Relaxed structures: Pm-3m ScRh3(100) on Fm-3m La(100)

1 cell of ScRh3(100) on 1 of La(100), with [001] along [011]; the film is strained by −4.5% and −4.5% in the plane and +5.1% along its normal. The learned potential PET-MAD placed the film on the substrate, for up to three pairs of terminations. DFT then relaxed up to 6 Å on each side of the interface, with the rest of the substrate held and the rest of the film rigid, and the same atoms of each slab alone.

The interface (5 La, 9 Rh and 3 Sc atoms), relaxed in r2SCAN+rVV10:
17
Lattice="3.7156 0 0 0 3.7156 0 0 0 36" pbc="T T F"
La 0.004 3.695 6.562
La 1.865 1.846 8.911
La 0 0 11.628
La 1.855 1.859 14.052
La 0.012 3.703 17.106
Rh 0.037 1.839 19.18
Rh 1.886 3.696 19.183
Rh 1.891 1.838 21.244
Sc 0.032 3.696 21.265
Rh 0.033 1.838 23.305
Rh 1.891 3.696 23.305
Rh 1.89 1.838 25.346
Sc 0.033 3.696 25.32
Rh 0.034 1.837 27.364
Rh 1.89 3.694 27.363
Rh 1.894 1.837 29.372
Sc 0.036 3.694 29.422

The strained slab of Pm-3m ScRh3(100) alone (9 Rh and 3 Sc atoms), relaxed in r2SCAN+rVV10:
12
Lattice="3.7156 0 0 0 3.7156 0 0 0 24" pbc="T T F"
Rh 0.036 1.836 6.886
Rh 1.893 3.693 6.886
Rh 1.893 1.836 8.914
Sc 0.035 3.694 8.867
Rh 0.035 1.836 10.923
Rh 1.893 3.694 10.923
Rh 1.892 1.836 12.984
Sc 0.036 3.695 12.958
Rh 0.036 1.835 15.002
Rh 1.893 3.692 15.001
Rh 1.896 1.835 17.01
Sc 0.039 3.692 17.06

The interface (5 La, 9 Rh and 3 Sc atoms), relaxed in r2SCAN+rVV10:
17
Lattice="3.7156 0 0 0 3.7156 0 0 0 36" pbc="T T F"
La 0.004 3.695 6.524
La 1.865 1.846 8.872
La 0 0 11.59
La 1.848 1.847 14.193
La 3.715 0.004 16.772
Rh 3.703 3.703 19.311
Sc 1.846 1.846 19.384
Rh 3.703 1.844 21.394
Rh 1.845 3.702 21.394
Sc 1.844 1.844 23.443
Rh 3.702 3.702 23.483
Rh 3.702 1.843 25.512
Rh 1.845 3.703 25.512
Sc 1.844 1.847 27.512
Rh 3.701 3.704 27.535
Rh 3.704 1.842 29.502
Rh 1.846 3.703 29.503

The strained slab of Pm-3m ScRh3(100) alone (9 Rh and 3 Sc atoms), relaxed in r2SCAN+rVV10:
12
Lattice="3.7156 0 0 0 3.7156 0 0 0 24" pbc="T T F"
Sc 1.842 1.84 6.714
Rh 3.7 3.697 6.997
Rh 3.7 1.839 8.951
Rh 1.842 3.697 8.95
Sc 1.841 1.84 10.993
Rh 3.699 3.697 11.042
Rh 3.699 1.839 13.069
Rh 1.842 3.698 13.069
Sc 1.841 1.842 15.07
Rh 3.698 3.7 15.092
Rh 3.7 1.837 17.06
Rh 1.843 3.698 17.06
